Relaxed structures: Fm-3m ZrB12(110) on Fd-3m La2Zr2O7(110)

2 cells of ZrB12(110) on 1 of La2Zr2O7(110), with [001] along [1-10]; the film is strained by +3.2% and +3.2% in the plane and −0.6% along its normal. The learned potential PET-MAD placed the film on the substrate, for up to three pairs of terminations. DFT then relaxed up to 6 Å on each side of the interface, with the rest of the substrate held and the rest of the film rigid, and the same atoms of each slab alone.

The strained slab of Fm-3m ZrB12(110) alone (96 B and 8 Zr atoms), relaxed in r2SCAN+rVV10:
104
Lattice="7.6252 0 0 0 10.7837 0 0 0 22.4" pbc="T T F"
Zr 5.655 1.706 6.735
Zr 5.654 7.097 6.735
B 1.844 5.273 6.762
B 1.844 10.664 6.761
B 1.839 3.613 6.894
B 1.839 9.004 6.894
B 0.396 2.669 7.128
B 3.285 2.67 7.129
B 0.396 8.061 7.128
B 3.284 8.062 7.129
B 0.582 0.989 7.229
B 3.099 0.99 7.226
B 5.653 4.819 7.168
B 0.582 6.381 7.229
B 3.1 6.382 7.225
B 5.653 10.211 7.168
B 4.606 3.644 7.944
B 6.7 3.644 7.945
B 4.606 9.036 7.944
B 6.7 9.036 7.944
B 1.84 2.163 8.032
B 1.84 7.555 8.032
B 4.31 0.065 8.12
B 6.995 0.064 8.121
B 4.311 5.457 8.12
B 6.995 5.456 8.121
B 5.652 0.982 9.028
B 5.652 6.374 9.029
B 5.653 2.746 9.061
B 5.652 8.138 9.061
Zr 1.839 4.707 9.225
Zr 1.839 10.099 9.225
B 1.84 2.002 9.748
B 1.839 7.394 9.748
B 4.343 3.732 9.814
B 6.962 3.733 9.815
B 4.343 9.124 9.814
B 6.962 9.124 9.815
B 4.329 0.14 9.889
B 6.974 0.141 9.89
B 4.329 5.532 9.889
B 6.974 5.533 9.89
B 0.582 1.058 10.653
B 3.097 1.057 10.653
B 0.559 2.881 10.655
B 3.121 2.88 10.655
B 5.652 4.631 10.741
B 0.582 6.45 10.653
B 3.096 6.449 10.653
B 0.559 8.273 10.655
B 3.121 8.272 10.655
B 5.652 10.023 10.741
B 1.838 0.134 11.553
Zr 5.65 1.959 11.55
B 1.843 3.78 11.554
B 1.838 5.526 11.553
Zr 5.65 7.351 11.55
B 1.843 9.172 11.554
B 3.115 1.05 12.438
B 0.562 1.05 12.438
B 0.543 2.875 12.449
B 3.136 2.873 12.449
B 5.652 4.649 12.422
B 0.562 6.442 12.438
B 3.115 6.442 12.438
B 0.543 8.267 12.449
B 3.136 8.265 12.449
B 5.652 10.041 12.422
B 6.983 0.149 13.235
B 4.324 0.15 13.235
B 4.324 5.542 13.235
B 6.983 5.541 13.235
B 4.343 3.747 13.317
B 6.963 3.748 13.317
B 4.343 9.139 13.317
B 6.963 9.139 13.317
B 1.838 2.012 13.359
B 1.838 7.404 13.359
Zr 1.841 4.611 13.883
Zr 1.841 10.002 13.883
B 5.652 2.769 14.096
B 5.652 8.16 14.096
B 5.653 1.005 14.24
B 5.653 6.396 14.24
B 4.169 0.208 15.005
B 7.136 0.209 15.008
B 4.169 5.6 15.005
B 7.136 5.601 15.008
B 1.836 2.51 15.072
B 1.836 7.902 15.072
B 4.691 3.729 15.223
B 6.609 3.729 15.222
B 4.691 9.12 15.223
B 6.609 9.121 15.222
B 0.967 1.082 15.477
B 2.716 1.086 15.484
B 0.967 6.473 15.477
B 2.716 6.478 15.484
B 0.277 2.754 15.559
B 3.396 2.756 15.566
B 5.653 5.169 15.636
B 0.277 8.146 15.559
B 3.396 8.148 15.566
B 5.653 10.561 15.636

The interface (96 B, 20 La, 70 O and 28 Zr atoms), relaxed in r2SCAN+rVV10:
214
Lattice="7.6252 0 0 0 10.7837 0 0 0 43.2" pbc="T T F"
O 1.7 8.136 6.72
O 5.925 8.134 6.726
La 3.809 9.623 6.949
Zr 0 9.255 7.046
O 1.493 0.008 7.273
O 6.132 0.007 7.272
O 3.814 0.68 8.594
La 1.927 6.744 8.726
La 5.697 6.744 8.72
O 0 2.134 8.814
O 3.813 5.228 8.803
O 3.81 8.34 8.759
Zr 1.81 1.202 8.889
Zr 5.815 1.199 8.888
O 0 5.549 8.872
O 0.003 8.571 8.879
O 2.254 2.711 10.265
O 5.368 2.712 10.261
O 1.597 10.747 10.411
O 6.027 10.748 10.413
Zr 3.811 4.118 10.572
La 7.624 4.053 10.566
La 3.812 9.314 10.801
Zr 0 9.361 10.792
O 6.028 8.105 11.049
O 2.242 5.39 11.076
O 5.381 5.387 11.081
O 1.597 8.108 11.053
O 3.813 0 12.611
La 1.906 1.348 12.611
La 5.719 1.348 12.611
O 0 2.696 12.611
O 3.813 3.158 12.611
O 0 5.854 12.611
Zr 1.906 6.74 12.611
Zr 5.719 6.74 12.611
O 3.813 7.626 12.611
O 0 10.322 12.611
O 2.233 5.392 14.191
O 5.392 5.392 14.191
O 1.579 8.088 14.191
O 6.046 8.088 14.191
La 0 4.044 14.517
Zr 3.813 4.044 14.517
Zr 0 9.436 14.517
La 3.813 9.436 14.517
O 1.579 0 14.844
O 6.046 0 14.844
O 2.233 2.696 14.844
O 5.392 2.696 14.844
O 3.813 0.462 16.424
Zr 1.906 1.348 16.424
Zr 5.719 1.348 16.424
O 0 2.234 16.424
O 3.813 4.93 16.424
O 0 5.392 16.424
La 1.906 6.74 16.424
La 5.719 6.74 16.424
O 3.813 8.088 16.424
O 0 8.55 16.424
O 1.579 0 18.003
O 6.046 0 18.003
O 2.233 2.696 18.003
O 5.392 2.696 18.003
La 0 4.044 18.33
Zr 3.813 4.044 18.33
Zr 0 9.436 18.33
La 3.813 9.436 18.33
O 2.233 5.392 18.657
O 5.392 5.392 18.657
O 1.579 8.088 18.657
O 6.046 8.088 18.657
O 3.813 0 20.236
La 1.906 1.348 20.236
La 5.719 1.348 20.236
O 0 2.696 20.236
O 3.813 3.158 20.236
O 0 5.854 20.236
Zr 1.906 6.74 20.236
Zr 5.719 6.74 20.236
O 3.813 7.626 20.236
O 0 10.322 20.236
O 1.672 8.282 21.575
O 5.953 8.283 21.574
O 2.244 5.377 21.82
O 5.382 5.377 21.82
Zr 0 9.244 22.014
La 0.001 4.128 22.237
Zr 3.813 4.122 22.217
La 3.812 9.193 22.252
O 2.244 2.592 22.492
O 5.382 2.592 22.493
O 1.315 10.534 23.172
O 6.312 10.533 23.176
O 0 8.101 23.747
O 3.813 0.491 23.998
Zr 1.9 1.41 24.085
Zr 5.726 1.411 24.087
O 0 2.201 24.081
O 3.813 4.846 24.135
O 0.001 5.367 24.06
O 3.814 8 24.172
La 1.973 6.36 24.666
La 5.652 6.36 24.664
Zr 0 9.643 24.991
O 1.349 0.304 25.857
O 6.278 0.306 25.861
O 1.429 8.501 25.94
O 6.198 8.5 25.942
La 3.814 9.701 26.047
B 3.816 1.462 27.247
B 1.161 0.153 27.273
B 6.471 0.157 27.276
B 0.902 5.381 27.342
B 6.73 5.382 27.342
B 1.354 8.814 27.316
B 6.276 8.812 27.318
B 1.523 3.832 27.391
B 6.106 3.837 27.387
B 3.815 6.835 27.414
B 2.797 2.783 27.866
B 4.833 2.785 27.864
B 0.001 9.763 28
B 2.34 6.212 28.084
B 5.291 6.212 28.085
B 2.403 0.994 28.184
B 5.234 1.001 28.192
B 0.002 4.108 28.186
B 2.572 8.016 28.178
B 5.06 8.015 28.182
B 3.818 0.038 28.83
B 3.816 5.403 28.861
B 3.816 9.015 28.945
B 3.816 3.664 28.985
Zr 0.014 1.759 29.17
Zr 0.01 7.12 29.161
B 2.536 2.633 29.774
B 5.102 2.627 29.767
B 0.002 9.8 29.756
B 2.541 0.837 29.908
B 5.091 0.834 29.913
B 0.003 4.303 29.873
B 2.5 6.225 29.89
B 5.134 6.227 29.889
B 2.59 8.076 29.928
B 5.041 8.078 29.932
B 3.818 1.77 30.735
B 1.347 3.492 30.694
B 6.286 3.491 30.695
B 1.275 5.314 30.677
B 6.356 5.314 30.679
B 3.816 7.079 30.746
B 1.307 8.914 30.685
B 6.325 8.914 30.688
B 1.294 10.721 30.681
B 6.339 10.721 30.684
B 0.004 0.86 31.532
B 0.004 2.621 31.539
B 0.003 6.245 31.547
Zr 3.788 4.502 31.643
B 0.004 7.997 31.551
Zr 3.791 9.848 31.651
B 3.82 1.75 32.432
B 3.82 7.141 32.432
B 1.287 3.515 32.476
B 6.345 3.514 32.481
B 1.264 5.333 32.475
B 6.372 5.335 32.481
B 1.287 8.906 32.476
B 6.345 8.906 32.481
B 1.264 10.724 32.475
B 6.372 10.727 32.481
B 2.477 0.858 33.257
B 5.161 0.858 33.265
B 2.505 2.656 33.316
B 5.132 2.655 33.331
B 2.477 6.25 33.257
B 5.161 6.25 33.265
B 2.505 8.048 33.316
B 5.132 8.046 33.331
B 0.004 4.368 33.4
B 0.004 9.76 33.4
Zr 0.039 1.702 33.902
Zr 0.039 7.094 33.902
B 3.814 0.011 34.09
B 3.811 3.633 34.073
B 3.814 5.403 34.09
B 3.811 9.025 34.073
B 2.459 0.904 35.029
B 5.164 0.912 35.035
B 2.459 6.296 35.029
B 5.164 6.304 35.035
B 7.618 4.181 35.137
B 7.618 9.572 35.137
B 2.726 2.751 35.173
B 4.883 2.755 35.184
B 2.726 8.143 35.173
B 4.883 8.147 35.184
B 3.807 1.562 35.86
B 1.285 5.377 35.942
B 3.807 6.954 35.86
B 1.285 10.769 35.942
B 1.452 3.678 36.007
B 6.153 3.684 36.011
B 6.321 5.373 35.958
B 1.452 9.07 36.007
B 6.153 9.076 36.011
B 6.321 10.765 35.958
B 7.613 2.743 36.287
B 7.613 8.135 36.287
B 7.61 1.044 36.371
Zr 3.797 4.642 36.364
B 7.61 6.436 36.371
Zr 3.797 10.034 36.364

The strained slab of Fm-3m ZrB12(110) alone (96 B and 8 Zr atoms), relaxed in r2SCAN+rVV10:
104
Lattice="7.6252 0 0 0 10.7837 0 0 0 22.4" pbc="T T F"
B 0.888 0.044 6.682
B 6.737 0.044 6.689
B 6.151 3.844 6.744
B 1.48 3.851 6.735
B 0.888 5.436 6.682
B 6.737 5.436 6.688
B 1.48 9.243 6.735
B 6.15 9.236 6.744
B 3.813 1.443 6.834
B 3.813 6.835 6.834
B 2.694 2.782 7.192
B 4.929 2.782 7.193
B 2.694 8.174 7.192
B 4.929 8.173 7.193
B 2.29 0.925 7.349
B 2.29 6.317 7.349
B 5.334 0.923 7.352
B 5.334 6.315 7.352
B 0.003 4.117 7.499
B 0.003 9.509 7.499
B 3.812 0.08 8.039
B 3.812 5.472 8.039
B 3.812 3.721 8.18
B 3.812 9.113 8.18
Zr 0.006 1.895 8.38
Zr 0.006 7.286 8.38
B 2.49 0.915 9.131
B 5.137 0.916 9.132
B 2.585 2.74 9.095
B 5.039 2.742 9.097
B 2.49 6.307 9.131
B 5.137 6.308 9.132
B 2.585 8.132 9.095
B 5.039 8.134 9.097
B 7.623 4.327 9.184
B 7.623 9.719 9.184
B 1.272 0.003 9.945
B 6.351 0.004 9.949
B 1.272 5.395 9.945
B 6.35 5.396 9.949
B 3.812 1.742 9.976
B 1.385 3.586 9.982
B 6.238 3.587 9.986
B 3.812 7.134 9.976
B 1.385 8.978 9.982
B 6.238 8.979 9.986
B 7.623 0.937 10.787
B -0.001 2.714 10.765
B 7.623 6.329 10.787
B -0.001 8.106 10.765
Zr 3.78 4.557 10.945
Zr 3.78 9.948 10.945
B 1.259 0.013 11.739
B 6.368 0.016 11.744
B 3.815 1.822 11.695
B 1.282 3.587 11.739
B 6.34 3.587 11.745
B 1.259 5.405 11.739
B 6.368 5.407 11.744
B 3.815 7.214 11.695
B 1.282 8.979 11.739
B 6.34 8.979 11.745
B 2.472 0.931 12.52
B 5.156 0.931 12.528
B 2.472 6.323 12.52
B 5.156 6.322 12.528
B 2.5 2.729 12.579
B 5.127 2.727 12.594
B 2.5 8.121 12.579
B 5.127 8.119 12.594
B 7.624 4.441 12.664
B 7.624 9.833 12.664
Zr 0.034 1.774 13.165
Zr 0.034 7.166 13.165
B 3.806 3.705 13.337
B 3.806 9.097 13.337
B 3.81 0.084 13.353
B 3.81 5.476 13.353
B 2.454 0.977 14.292
B 5.159 0.985 14.299
B 2.454 6.368 14.292
B 5.159 6.377 14.299
B 2.721 2.824 14.437
B 4.878 2.828 14.448
B 7.613 4.253 14.4
B 2.721 8.215 14.437
B 4.878 8.22 14.448
B 7.613 9.645 14.4
B 3.803 1.635 15.124
B 3.803 7.027 15.124
B 1.281 0.058 15.205
B 6.316 0.054 15.221
B 1.281 5.45 15.205
B 6.316 5.446 15.221
B 1.447 3.751 15.27
B 6.148 3.757 15.275
B 1.447 9.142 15.27
B 6.148 9.149 15.275
B 7.608 2.816 15.55
B 7.608 8.208 15.55
B 7.605 1.117 15.634
Zr 3.792 4.715 15.627
B 7.605 6.509 15.634
Zr 3.792 10.107 15.627

The interface (96 B, 20 La, 70 O and 28 Zr atoms), relaxed in r2SCAN+rVV10:
214
Lattice="7.6252 0 0 0 10.7837 0 0 0 44.8" pbc="T T F"
O 1.7 8.136 6.994
O 5.925 8.134 7
La 3.809 9.623 7.222
Zr 0 9.255 7.32
O 1.493 0.008 7.547
O 6.132 0.007 7.546
O 3.814 0.68 8.867
La 1.927 6.744 9
La 5.697 6.744 8.994
O 3.81 8.34 9.033
O 0 2.134 9.088
O 3.813 5.228 9.077
O 0 5.549 9.146
Zr 1.81 1.202 9.163
Zr 5.815 1.199 9.162
O 0.003 8.571 9.153
O 2.254 2.711 10.539
O 5.368 2.712 10.535
O 1.597 10.747 10.685
O 6.027 10.748 10.687
Zr 3.811 4.118 10.846
La 7.624 4.053 10.84
La 3.812 9.314 11.075
Zr 0 9.361 11.066
O 2.242 5.39 11.349
O 1.597 8.108 11.327
O 6.028 8.105 11.323
O 5.381 5.387 11.354
O 3.813 0 12.885
La 1.906 1.348 12.885
La 5.719 1.348 12.885
O 0 2.696 12.885
O 3.813 3.158 12.885
O 0 5.854 12.885
Zr 1.906 6.74 12.885
Zr 5.719 6.74 12.885
O 3.813 7.626 12.885
O 0 10.322 12.885
O 2.233 5.392 14.464
O 5.392 5.392 14.464
O 1.579 8.088 14.464
O 6.046 8.088 14.464
La 0 4.044 14.791
Zr 3.813 4.044 14.791
Zr 0 9.436 14.791
La 3.813 9.436 14.791
O 1.579 0 15.118
O 6.046 0 15.118
O 2.233 2.696 15.118
O 5.392 2.696 15.118
O 3.813 0.462 16.698
Zr 1.906 1.348 16.698
Zr 5.719 1.348 16.698
O 0 2.234 16.698
O 3.813 4.93 16.698
O 0 5.392 16.698
La 1.906 6.74 16.698
La 5.719 6.74 16.698
O 3.813 8.088 16.698
O 0 8.55 16.698
O 1.579 0 18.277
O 6.046 0 18.277
O 2.233 2.696 18.277
O 5.392 2.696 18.277
La 0 4.044 18.604
Zr 3.813 4.044 18.604
Zr 0 9.436 18.604
La 3.813 9.436 18.604
O 2.233 5.392 18.931
O 5.392 5.392 18.931
O 1.579 8.088 18.931
O 6.046 8.088 18.931
O 3.813 0 20.51
La 1.906 1.348 20.51
La 5.719 1.348 20.51
O 0 2.696 20.51
O 3.813 3.158 20.51
O 0 5.854 20.51
Zr 1.906 6.74 20.51
Zr 5.719 6.74 20.51
O 3.813 7.626 20.51
O 0 10.322 20.51
O 2.234 5.424 22.092
O 5.369 5.394 22.05
O 1.59 8.115 22.057
O 6.035 8.103 22.106
La 3.825 9.317 22.383
Zr 7.623 9.383 22.391
Zr 3.807 4.092 22.509
La 7.597 4.055 22.508
O 5.986 0.013 22.67
O 1.628 10.777 22.714
O 2.179 2.739 22.768
O 5.405 2.724 22.753
Zr 1.813 1.288 24.215
Zr 5.753 1.292 24.196
O 7.624 5.515 24.236
La 1.951 6.665 24.246
O 3.816 5.154 24.279
O 0.103 8.49 24.274
O 7.589 2.136 24.388
La 5.681 6.684 24.391
O 3.758 8.29 24.46
O 3.782 1.03 24.634
O 5.92 10.437 25.41
O 1.571 10.6 25.623
Zr 7.548 9.472 26.063
La 3.809 9.849 26.395
O 6.351 7.779 26.52
O 1.524 8.39 27.239
B 6.183 7.134 27.764
B 5.856 3.88 27.878
B 7.128 1.242 28.017
B 5.604 2.245 27.959
B 4.233 1.266 28.14
B 7.259 2.852 28.105
B 5.558 5.474 28.215
B 1.12 9.285 28.238
B 7.253 10.381 28.22
B 4.429 6.85 28.283
B 7.27 5.932 28.363
B 0.473 4.436 28.477
B 5.715 9.907 28.939
Zr 2.03 6.767 29.011
B 5.585 8.174 29.125
Zr 1.793 1.075 29.211
B 7.088 7.279 29.531
B 4.403 0.179 29.646
B 4.276 1.939 29.7
B 1.685 4.116 29.723
B 4.486 5.728 29.725
B 6.934 0.199 29.815
B 6.985 2.009 29.777
B 1.823 9.357 29.753
B 6.644 5.543 29.894
B 4.252 7.444 29.891
B 3.04 2.939 30.486
B 3.187 4.776 30.483
B 0.577 8.302 30.494
B 5.615 1.252 30.634
B 0.592 2.862 30.612
B 3.033 8.361 30.622
B 3.143 10.209 30.585
B 0.301 4.622 30.747
B 5.648 6.751 30.665
B 0.496 10.142 30.725
B 1.792 5.619 31.37
B 1.83 2.04 31.546
B 1.79 7.39 31.464
B 1.831 0.301 31.552
Zr 5.484 9.371 31.577
Zr 5.557 3.768 31.658
B 5.634 1.191 32.318
B 3.112 2.981 32.338
B 3.13 4.805 32.312
B 5.645 6.638 32.331
B 0.5 8.374 32.329
B 0.496 3.011 32.367
B 3.073 8.343 32.373
B 3.131 10.187 32.37
B 0.54 4.841 32.464
B 0.538 10.219 32.463
B 4.327 0.299 33.193
B 6.937 0.307 33.249
B 4.338 2.112 33.162
B 6.915 2.113 33.179
B 1.82 3.889 33.209
B 4.327 5.691 33.193
B 6.937 5.699 33.249
B 4.338 7.504 33.162
B 6.915 7.504 33.179
B 1.82 9.281 33.209
B 5.628 3.025 34.037
B 5.628 8.416 34.037
Zr 1.97 1.371 34.145
B 5.622 4.777 34.051
Zr 1.97 6.763 34.145
B 5.622 10.168 34.051
B 4.349 2.151 34.938
B 1.796 3.935 34.855
B 4.349 7.543 34.938
B 1.796 9.326 34.855
B 4.329 0.3 34.991
B 6.895 2.095 34.971
B 4.329 5.692 34.991
B 6.895 7.486 34.971
B 6.849 0.25 35.11
B 6.849 5.642 35.11
B 0.532 2.956 35.703
B 0.532 8.348 35.703
B 3.132 3.09 35.765
B 3.032 4.865 35.777
B 3.132 8.482 35.765
B 3.032 10.257 35.777
B 0.52 4.728 35.924
B 0.52 10.12 35.924
B 5.579 1.244 35.957
B 5.579 6.636 35.957
Zr 5.612 3.877 36.306
Zr 5.612 9.269 36.306
B 1.913 0.426 36.838
B 1.923 2.163 36.767
B 1.913 5.818 36.838
B 1.923 7.554 36.767
B 4.779 1.867 37.253
B 0.689 3.383 37.325
B 4.779 7.259 37.253
B 0.689 8.775 37.325
B 2.549 4.108 37.471
B 2.549 9.5 37.471
B 3.53 2.817 37.575
B 3.53 8.209 37.575
B 0.979 4.845 37.708
B 0.979 10.237 37.708

The strained slab of Fm-3m ZrB12(110) alone (96 B and 8 Zr atoms), relaxed in r2SCAN+rVV10:
104
Lattice="7.6252 0 0 0 10.7837 0 0 0 23.04" pbc="T T F"
B 5.392 4.269 6.481
B 5.483 7.207 6.495
B 5.859 0.843 6.682
B 5.113 2.539 6.725
B 6.349 5.758 6.734
B 4.549 5.69 6.838
B 4.102 1.165 6.898
B 3.808 7.21 6.979
B 4.788 8.667 7.011
B 4.796 10.391 7.031
B 6.962 1.923 7.113
B 2.971 8.582 7.359
Zr 1.715 1.617 7.933
Zr 1.583 6.659 8.035
B 5.642 3.305 8.113
B 5.491 5.066 8.179
B 6.865 0.678 8.444
B 4.233 2.256 8.418
B 1.884 9.34 8.434
B 1.73 4.072 8.514
B 6.953 5.931 8.503
B 4.239 0.525 8.555
B 4.065 6.016 8.568
B 4.379 7.775 8.65
B 6.951 2.382 8.757
B 6.845 7.587 8.829
B 0.544 10.471 9.217
B 3.033 3.214 9.346
B 0.529 4.995 9.43
B 2.927 5.033 9.402
B 0.434 8.643 9.355
B 2.989 10.46 9.386
B 5.609 1.346 9.476
B 0.553 3.228 9.517
B 5.549 6.661 9.455
B 3.128 8.644 9.482
B 1.742 0.56 10.324
B 1.754 7.71 10.336
B 1.808 2.295 10.379
B 1.736 5.948 10.399
Zr 5.672 4.035 10.534
Zr 5.577 9.452 10.47
B 5.587 1.379 11.143
B 5.584 6.708 11.14
B 3.117 3.202 11.162
B 0.478 5.008 11.246
B 3.061 5.018 11.202
B 0.435 8.6 11.178
B 3.076 8.567 11.223
B 0.463 10.402 11.163
B 3.061 10.396 11.174
B 0.495 3.175 11.255
B 4.286 0.478 12.019
B 4.297 2.291 11.988
B 6.875 2.292 12.005
B 1.78 4.068 12.035
B 4.286 5.87 12.019
B 4.297 7.683 11.988
B 6.875 7.684 12.005
B 1.78 9.46 12.035
B 6.896 0.486 12.075
B 6.896 5.878 12.075
B 5.587 3.204 12.864
B 5.582 4.956 12.877
B 5.587 8.596 12.864
B 5.582 10.348 12.877
Zr 1.93 1.55 12.971
Zr 1.93 6.942 12.971
B 1.755 4.114 13.681
B 1.755 9.506 13.681
B 4.288 0.48 13.817
B 4.308 2.33 13.764
B 6.854 2.274 13.797
B 4.288 5.872 13.817
B 4.308 7.722 13.764
B 6.854 7.665 13.797
B 6.809 0.43 13.936
B 6.809 5.822 13.936
B 0.492 3.136 14.529
B 0.492 8.527 14.529
B 3.092 3.27 14.591
B 2.992 5.045 14.603
B 3.092 8.661 14.591
B 2.992 10.437 14.603
B 5.539 1.423 14.783
B 0.479 4.907 14.75
B 5.539 6.815 14.783
B 0.479 10.299 14.75
Zr 5.572 4.056 15.132
Zr 5.572 9.448 15.132
B 1.882 2.342 15.593
B 1.882 7.734 15.593
B 1.872 0.605 15.664
B 1.872 5.997 15.664
B 4.739 2.046 16.079
B 4.739 7.438 16.079
B 0.648 3.562 16.151
B 0.648 8.954 16.151
B 2.509 4.287 16.297
B 2.509 9.679 16.297
B 3.489 2.996 16.401
B 3.489 8.388 16.401
B 0.938 5.024 16.534
B 0.938 10.416 16.534
